Relaxed structures from a DFT study of N on O's site in amorphous In-Ga-Zn oxide (In:Ga:Zn = 4:1:1)

They can include metastable forms and reference structures, such as a clean host or a free molecule. Learned potentials proposed many of the starting structures, and made any amorphous part.

A periodic cell (Ga12In48NO101Zn12, charge -1), relaxed in HSE06:
174
Lattice="13.2307 0 0 0 13.2307 0 0 0 13.2307" pbc="T T T"
O 10.959 4.562 0.111
Ga 2.557 9.923 0.14
In 8.053 0.281 0.284
O 0.756 9.677 0.259
O 6.336 12.381 0.335
In 7.281 8.725 0.384
Ga 10.934 2.824 0.482
O 3.484 2.06 0.644
In 9.467 5.992 0.629
Ga 12.673 8.26 0.839
In 12.907 11.336 0.931
In 4.628 5.907 1.033
O 11.497 9.794 1.097
O 8.702 10.054 1.116
In 7.156 3.706 1.157
O 1.034 12.955 1.209
In 1.953 3.426 1.45
N 11.161 7.053 1.388
O 11.394 12.812 1.403
O 3.689 12.911 1.547
O 3.345 10.348 1.721
Zn 5.122 11.608 1.662
O 0.433 5.052 1.872
O 8.265 7.443 1.928
In 12.779 1.058 2.106
Ga 4.601 1.159 2.134
O 6.129 9.913 2.077
O 6.263 2.072 2.19
O 8.785 4.47 2.16
O 3.275 4.773 2.215
O 3.629 7.327 2.229
O 11.093 2.418 2.269
In 10.064 8.698 2.265
Zn 1.9 6.386 2.413
O 0.476 7.748 2.406
O 8.371 13.004 2.45
O 6.044 5.165 2.556
Zn 2.229 11.795 2.577
In 7.731 10.963 2.849
O 0.924 2.365 2.964
In 4.481 8.998 2.954
O 0.402 10.847 3.084
In 12.059 6.25 3.15
In 10.355 12.433 3.151
O 5.6 12.919 3.322
O 3.778 2.197 3.401
In 7.461 6.447 3.512
O 9.682 10.449 3.613
In 10.04 3.56 3.674
In 4.78 3.967 3.725
In 7.152 1.092 3.916
O 11.419 8.229 3.941
O 12.12 0.116 3.986
In 0.103 9.037 4.009
O 10.467 5.443 4.316
O 5.885 7.9 4.344
O 1.94 12.678 4.271
In 2.357 1.367 4.541
O 3.867 10.261 4.458
Zn 0.122 3.592 4.605
O 8.586 2.458 4.65
O 0.174 5.564 4.692
O 8.594 7.86 4.89
O 6.949 10.857 4.898
In 0.158 11.935 4.956
O 5.993 2.736 5.062
In 5.062 11.94 5.111
O 9.615 12.96 5.052
O 3.986 5.156 5.177
O 7.558 5.299 5.216
Zn 4.607 6.867 5.222
O 1.508 8.075 5.239
O 11.58 2.902 5.317
In 10.366 9.257 5.422
O 12.289 10.222 5.647
O 1.333 2.595 5.713
In 11.185 0.871 5.78
Ga 7.587 3.561 5.818
In 7.118 8.973 5.814
O 6.684 0.147 5.937
O 3.837 0.317 5.971
In 9.36 6.149 6.052
Ga 0.889 6.521 6.095
In 2.905 9.445 6.111
In 8.288 12.096 6.327
O 1.532 10.926 6.648
O 8.881 10.1 6.688
In 5.313 1.646 6.768
O 10.586 7.633 6.756
O 3.837 7.728 6.769
O 12.584 12.843 6.774
O 9.377 4.234 6.991
Zn 3.627 4.805 6.992
O 4.424 10.928 6.971
O 1.637 5.114 7.155
In 11.229 3.4 7.427
In 2.782 12.397 7.397
O 3.84 2.958 7.543
Zn 12.891 10.81 7.529
O 10.258 1.504 7.551
O 6.95 3.372 7.572
In 1.673 2.817 7.703
O 0.285 7.207 7.743
O 6.417 8.679 7.803
O 8.175 6.261 8.088
O 12.872 2.395 8.236
O 1.964 0.825 8.383
In 11.666 7.752 8.42
O 8.911 12.259 8.364
O 12.063 5.111 8.486
Ga 8.204 4.454 8.583
In 4.741 7.347 8.582
Zn 9.54 10.371 8.569
In 12.983 0.421 8.733
O 4.36 5.354 8.734
O 11.511 9.871 8.667
O 5.355 1.085 8.801
Ga 0.699 5.531 8.756
In 5.08 10.568 8.878
Ga 9.73 0.581 9.039
Zn 5.41 3.456 9.01
Ga 7.615 7.744 8.955
O 0.328 11.765 9.251
O 3.437 11.953 9.369
Zn 6.877 0.182 9.553
O 1.511 3.817 9.586
O 8.877 8.853 9.604
O 4.13 8.948 9.738
O 9.654 4.033 9.836
In 3.485 0.96 9.915
O 11.266 0.372 10.047
O 8.353 1.278 10.03
O 6.982 4.14 10.131
Ga 11.154 5.056 10.136
O 1.704 6.375 10.063
O 6.301 11.663 10.068
O 10.93 6.925 10.218
O 6.336 7.191 10.188
O 0.884 9.545 10.418
Zn 2.028 11.082 10.352
In 3.112 4.843 10.517
O 4.167 2.985 10.582
In 12.338 10.602 10.584
Ga 9.817 8.184 11.083
O 12.46 4.386 11.182
O 1.724 1.083 11.263
In 0.563 2.793 11.339
In 8.448 2.965 11.338
In 1.397 7.877 11.381
O 10.762 9.655 11.531
In 4.843 8.129 11.615
O 4.434 0.412 11.735
In 6.465 5.569 11.657
O 4.285 6.033 11.67
In 5.306 11.699 11.919
In 11.149 0.267 12.198
O 2.989 11.354 12.204
O 12.472 11.918 12.159
O 5.89 9.743 12.324
In 4.978 2.37 12.412
O 8.764 7.563 12.407
O 3.016 8.368 12.545
O 9.417 12.369 12.501
O 13.197 7.187 12.627
O 7.045 2.017 12.732
O 1.504 4.056 12.711
O 8.15 4.711 12.655
O 9.677 1.862 12.773
In 2.56 0.182 13.01
O 12.44 1.885 13.004
Zn 10.063 10.645 13.05
In 12.911 5.235 13.136
O 5.489 4.25 13.199
O 6.013 7.105 13.219
